Orthorhombic Cs4Ge2Cl4IBr3 from first principles

This crystal was modelled from Cs2PbCl2Br2 (I4/mmm; itself a constructed crystal) by replacing 25% of the Br by I in an ordered pattern, then replacing Pb by Ge.

VASP relaxed the cell in r2SCAN, with PBE PAW potentials (Cl, Ge_d, Br, I, Cs_sv), a 500 eV cutoff, Gaussian smearing of 0.02 eV. That geometry also served for the hybrid HSE06 (VASP). A copy was also relaxed with PBEsol (GPAW).

Computing times, on virtual CPUs of a shared Intel Xeon server
Method | k-points | One run
r2SCAN (VASP) | 3×3×3 | not given
PBEsol (GPAW) | 3×3×3 | 3.5 min on 2 CPUs
rSCAN (VASP) | 3×3×3 | not given
MGGAC (VASP) | 3×3×3 | not given
DD-RSH-CAM (VASP) | 2×2×2 | not given
HSE06 (VASP) | 2×2×2 | not given
One run is the wall time to compute the 14-atom cell from scratch, at fixed geometry with those k-points, plus any analysis of its bands, orbitals and charges, which differs between methods. One run of DD-RSH-CAM (VASP) leaves out the run for its permittivity. Semilocal runs correct the energies, forces and stresses of HSE06 (VASP) for a coarse k-mesh, and a single run's time leaves them out.

A machine-learned potential finds that this structure, once disturbed, distorts and gains at least 13 meV per atom. Spin-orbit coupling is left out of the properties listed below, though the crystal holds I. The formation energy's elemental references include the Br2 molecule and the I2 molecule. Optical values are for the mean permittivity over polarisations, from direct transitions, broadened by 0.1 eV or more, and lack excitons, local fields and phonons. They have a k-mesh of their own (4×4×4), which can leave them a few per cent off. For HSE06 they come from the transitions of r2SCAN, all moved by the difference between the direct gaps, which can jump by a few tenths of an eV where that gap changes its k-point or its bands. The onset of absorption is not the band gap. In tests on known crystals, it was typically 23% too low in PBEsol and 8% too low in r2SCAN, but 9% too high with the hybrid HSE06. The HSE06 k-mesh is coarse, which can put its gap about 0.05 eV off. A review of the runs doubts the onset of strong absorption (10 per μm), as the k-mesh, or the interpolation on it, may be too coarse.

The crystal is orthorhombic, Amm2 (No. 38), with a = 7.559 Å, b = 7.556 Å, c = 18.178 Å. Its sites are Cl 8f (0.251, 0.248, 0.0016); I 2a (0, 0, 0.8341); Br 2b (1/2, 0, 0.3450), 2b (1/2, 0, 0.6549), 2a (0, 0, 0.1549); Cs 2a (0, 0, 0.6293), 2b (1/2, 0, 0.1397), 2b (1/2, 0, 0.8643), 2a (0, 0, 0.3650); Ge 2a (0, 0, 0.0048), 2b (1/2, 0, 0.5020).

At 0 K, PBEsol finds it unstable, with imaginary vibration at the zone centre (down to 99i cm⁻¹).

Property | r2SCAN | HSE06 | PBEsol
Band gap (eV) | 1.86 | 2.35 | 1.45
Formation energy (eV/atom) | −1.614 | n/a | −1.511
Volume per atom (Å³) | 37.08 | n/a | 35.48
Onset of strong absorption (10 per μm), in eV | 2.13 | 2.59 | 1.78

In r2SCAN the gap is direct; the valence edge is mainly Cl p and Ge s; the conduction edge is mainly Ge p. The hybrid DD-RSH-CAM in the program VASP disagrees on the band gap, giving 2.99 eV.